Relaxed structures: MgB2GeO6

Biaxial strain was applied to MgB2GeO6 in the (11-20) plane. Positive strain is tensile. Indices refer to the conventional cell of the ordered crystal (R-3). The atoms and the rest of the lattice relaxed, so that the only stress is the imposed one.

MgB2GeO6 (R-3), relaxed in r2SCAN+rVV10 (our DFT code):
{"group": "R-3", "cell": {"a": 4.566, "c": 14.327}, "sites": [["B", "6c", 0, 0, 0.2422], ["Ge", "3b", 0, 0, 0.5], ["Mg", "3a", 0, 0, 0], ["O", "18f", 0.0213, 0.7099, 0.2443]]}

MgB2GeO6 (R-3), +1.5% biaxial strain in the (11-20) plane, relaxed in r2SCAN (our DFT code):
{"group": "P-1", "cell": {"a": 4.544, "b": 4.618, "c": 5.541, "alpha": 90.51, "beta": 114.2, "gamma": 119.47}, "sites": [["B", "2i", 0.4803, 0.2395, 0.7234], ["Ge", "1g", 0, 0.5, 0.5], ["Mg", "1a", 0, 0, 0], ["O", "2i", 0.1987, 0.9333, 0.7313], ["O", "2i", 0.2012, 0.7341, 0.2701], ["O", "2i", 0.4624, 0.5293, 0.7303]]}

MgB2GeO6 (R-3), +1.5% biaxial strain in the (11-20) plane, relaxed in PBEsol (our DFT code):
{"group": "P-1", "cell": {"a": 4.556, "b": 4.63, "c": 5.546, "alpha": 65.61, "beta": 65.76, "gamma": 60.53}, "sites": [["B", "2i", 0.2428, 0.239, 0.2776], ["Ge", "1h", 0.5, 0.5, 0.5], ["Mg", "1a", 0, 0, 0], ["O", "2i", 0.0684, 0.7353, 0.7302], ["O", "2i", 0.2667, 0.53, 0.2694], ["O", "2i", 0.4666, 0.0662, 0.7316]]}

MgB2GeO6 (R-3), +1.5% biaxial strain in the (11-20) plane, relaxed in r2SCAN+rVV10 (our DFT code):
{"group": "P-1", "cell": {"a": 4.536, "b": 4.61, "c": 5.516, "alpha": 90.52, "beta": 114.26, "gamma": 119.47}, "sites": [["B", "2i", 0.4831, 0.2398, 0.7244], ["Ge", "1g", 0, 0.5, 0.5], ["Mg", "1a", 0, 0, 0], ["O", "2i", 0.1966, 0.2656, 0.7307], ["O", "2i", 0.2022, 0.4696, 0.2689], ["O", "2i", 0.4668, 0.9332, 0.7319]]}

MgB2GeO6 (R-3), +1.5% biaxial strain in the (11-20) plane, relaxed in LDA (SIESTA):
{"group": "P-1", "cell": {"a": 4.532, "b": 4.607, "c": 5.464, "alpha": 90.56, "beta": 114.43, "gamma": 119.45}, "sites": [["B", "2i", 0.4833, 0.2398, 0.725], ["Ge", "1g", 0, 0.5, 0.5], ["Mg", "1a", 0, 0, 0], ["O", "2i", 0.1957, 0.2631, 0.7326], ["O", "2i", 0.2024, 0.4672, 0.2668], ["O", "2i", 0.4706, 0.9348, 0.7336]]}

MgB2GeO6 (R-3), +3% biaxial strain in the (11-20) plane, relaxed in r2SCAN (our DFT code):
{"group": "P-1", "cell": {"a": 4.517, "b": 4.662, "c": 5.601, "alpha": 91.02, "beta": 113.69, "gamma": 118.96}, "sites": [["B", "2i", 0.4766, 0.2371, 0.7211], ["Ge", "1g", 0, 0.5, 0.5], ["Mg", "1a", 0, 0, 0], ["O", "2i", 0.1986, 0.934, 0.7306], ["O", "2i", 0.2023, 0.7341, 0.2727], ["O", "2i", 0.4579, 0.525, 0.7279]]}

MgB2GeO6 (R-3), +3% biaxial strain in the (11-20) plane, relaxed in PBEsol (our DFT code):
{"group": "P-1", "cell": {"a": 4.527, "b": 4.675, "c": 5.606, "alpha": 91.03, "beta": 113.74, "gamma": 118.94}, "sites": [["B", "2i", 0.4759, 0.2366, 0.7202], ["Ge", "1g", 0, 0.5, 0.5], ["Mg", "1a", 0, 0, 0], ["O", "2i", 0.1981, 0.9344, 0.7309], ["O", "2i", 0.2024, 0.7354, 0.2723], ["O", "2i", 0.4596, 0.5257, 0.7284]]}

MgB2GeO6 (R-3), +3% biaxial strain in the (11-20) plane, relaxed in r2SCAN+rVV10 (our DFT code):
{"group": "P-1", "cell": {"a": 4.508, "b": 4.654, "c": 5.578, "alpha": 91.0, "beta": 113.81, "gamma": 118.96}, "sites": [["B", "2i", 0.4775, 0.2375, 0.7221], ["Ge", "1g", 0, 0.5, 0.5], ["Mg", "1a", 0, 0, 0], ["O", "2i", 0.1983, 0.9339, 0.7312], ["O", "2i", 0.2012, 0.7345, 0.2718], ["O", "2i", 0.4596, 0.5262, 0.7289]]}

MgB2GeO6 (R-3), +3% biaxial strain in the (11-20) plane, relaxed in LDA (SIESTA):
{"group": "P-1", "cell": {"a": 4.502, "b": 4.652, "c": 5.525, "alpha": 91.06, "beta": 113.96, "gamma": 118.93}, "sites": [["B", "2i", 0.4822, 0.2374, 0.723], ["Ge", "1g", 0, 0.5, 0.5], ["Mg", "1a", 0, 0, 0], ["O", "2i", 0.1935, 0.2628, 0.7302], ["O", "2i", 0.2048, 0.4713, 0.2687], ["O", "2i", 0.4703, 0.9353, 0.7328]]}

MgB2GeO6 (R-3), +4.5% biaxial strain in the (11-20) plane, relaxed in r2SCAN (our DFT code):
{"group": "P-1", "cell": {"a": 4.492, "b": 4.708, "c": 5.658, "alpha": 91.56, "beta": 113.11, "gamma": 118.46}, "sites": [["B", "2i", 0.4725, 0.2349, 0.7188], ["Ge", "1g", 0, 0.5, 0.5], ["Mg", "1a", 0, 0, 0], ["O", "2i", 0.1985, 0.9351, 0.7303], ["O", "2i", 0.2041, 0.7342, 0.2755], ["O", "2i", 0.4526, 0.5206, 0.7252]]}

MgB2GeO6 (R-3), +4.5% biaxial strain in the (11-20) plane, relaxed in PBEsol (our DFT code):
{"group": "P-1", "cell": {"a": 4.5, "b": 4.72, "c": 5.663, "alpha": 91.58, "beta": 113.16, "gamma": 118.44}, "sites": [["B", "2i", 0.4719, 0.2343, 0.7179], ["Ge", "1g", 0, 0.5, 0.5], ["Mg", "1a", 0, 0, 0], ["O", "2i", 0.1979, 0.9354, 0.7306], ["O", "2i", 0.2042, 0.7357, 0.2752], ["O", "2i", 0.4546, 0.5213, 0.7257]]}

MgB2GeO6 (R-3), +4.5% biaxial strain in the (11-20) plane, relaxed in r2SCAN+rVV10 (our DFT code):
{"group": "P-1", "cell": {"a": 4.482, "b": 4.7, "c": 5.636, "alpha": 91.52, "beta": 113.27, "gamma": 118.46}, "sites": [["B", "2i", 0.4737, 0.2353, 0.7198], ["Ge", "1g", 0, 0.5, 0.5], ["Mg", "1a", 0, 0, 0], ["O", "2i", 0.1983, 0.9349, 0.7308], ["O", "2i", 0.2027, 0.7346, 0.2746], ["O", "2i", 0.4548, 0.522, 0.7263]]}

MgB2GeO6 (R-3), +4.5% biaxial strain in the (11-20) plane, relaxed in LDA (SIESTA):
{"group": "P-1", "cell": {"a": 4.474, "b": 4.697, "c": 5.589, "alpha": 65.98, "beta": 66.43, "gamma": 61.57}, "sites": [["B", "2i", 0.2462, 0.2351, 0.2792], ["Ge", "1h", 0.5, 0.5, 0.5], ["Mg", "1a", 0, 0, 0], ["O", "2i", 0.0708, 0.7376, 0.7276], ["O", "2i", 0.2683, 0.5245, 0.2709], ["O", "2i", 0.4655, 0.064, 0.7323]]}

MgB2GeO6 (R-3), +4.5% biaxial strain in the (11-20) plane, other dimensions held, relaxed in r2SCAN (our DFT code):
{"group": "P-1", "cell": {"a": 4.573, "b": 4.729, "c": 5.684, "alpha": 65.98, "beta": 66.28, "gamma": 61.08}, "sites": [["B", "2i", 0.2441, 0.2358, 0.2822], ["Ge", "1h", 0.5, 0.5, 0.5], ["Mg", "1a", 0, 0, 0], ["O", "2i", 0.0698, 0.7319, 0.7243], ["O", "2i", 0.2731, 0.5192, 0.2752], ["O", "2i", 0.4724, 0.065, 0.729]]}

MgB2GeO6 (R-3), +4.5% biaxial strain in the (11-20) plane, other dimensions held, relaxed in PBEsol (our DFT code):
{"group": "P-1", "cell": {"a": 4.586, "b": 4.742, "c": 5.689, "alpha": 65.93, "beta": 66.23, "gamma": 61.08}, "sites": [["B", "2i", 0.2438, 0.2353, 0.2831], ["Ge", "1h", 0.5, 0.5, 0.5], ["Mg", "1a", 0, 0, 0], ["O", "2i", 0.0691, 0.7333, 0.7247], ["O", "2i", 0.2718, 0.5199, 0.2747], ["O", "2i", 0.4716, 0.0645, 0.7292]]}

MgB2GeO6 (R-3), +4.5% biaxial strain in the (11-20) plane, other dimensions held, relaxed in r2SCAN+rVV10 (our DFT code):
{"group": "P-1", "cell": {"a": 4.565, "b": 4.72, "c": 5.658, "alpha": 65.91, "beta": 66.21, "gamma": 61.08}, "sites": [["B", "2i", 0.2442, 0.2362, 0.2812], ["Ge", "1h", 0.5, 0.5, 0.5], ["Mg", "1a", 0, 0, 0], ["O", "2i", 0.0699, 0.7322, 0.7253], ["O", "2i", 0.2725, 0.5205, 0.2742], ["O", "2i", 0.4714, 0.0651, 0.7295]]}

MgB2GeO6 (R-3), +4.5% biaxial strain in the (11-20) plane, other dimensions held, relaxed in LDA (SIESTA):
{"group": "P-1", "cell": {"a": 4.564, "b": 4.719, "c": 5.608, "alpha": 65.69, "beta": 65.99, "gamma": 61.08}, "sites": [["B", "2i", 0.2445, 0.2363, 0.2802], ["Ge", "1h", 0.5, 0.5, 0.5], ["Mg", "1a", 0, 0, 0], ["O", "2i", 0.068, 0.7351, 0.7276], ["O", "2i", 0.2698, 0.5231, 0.2717], ["O", "2i", 0.469, 0.0636, 0.7312]]}
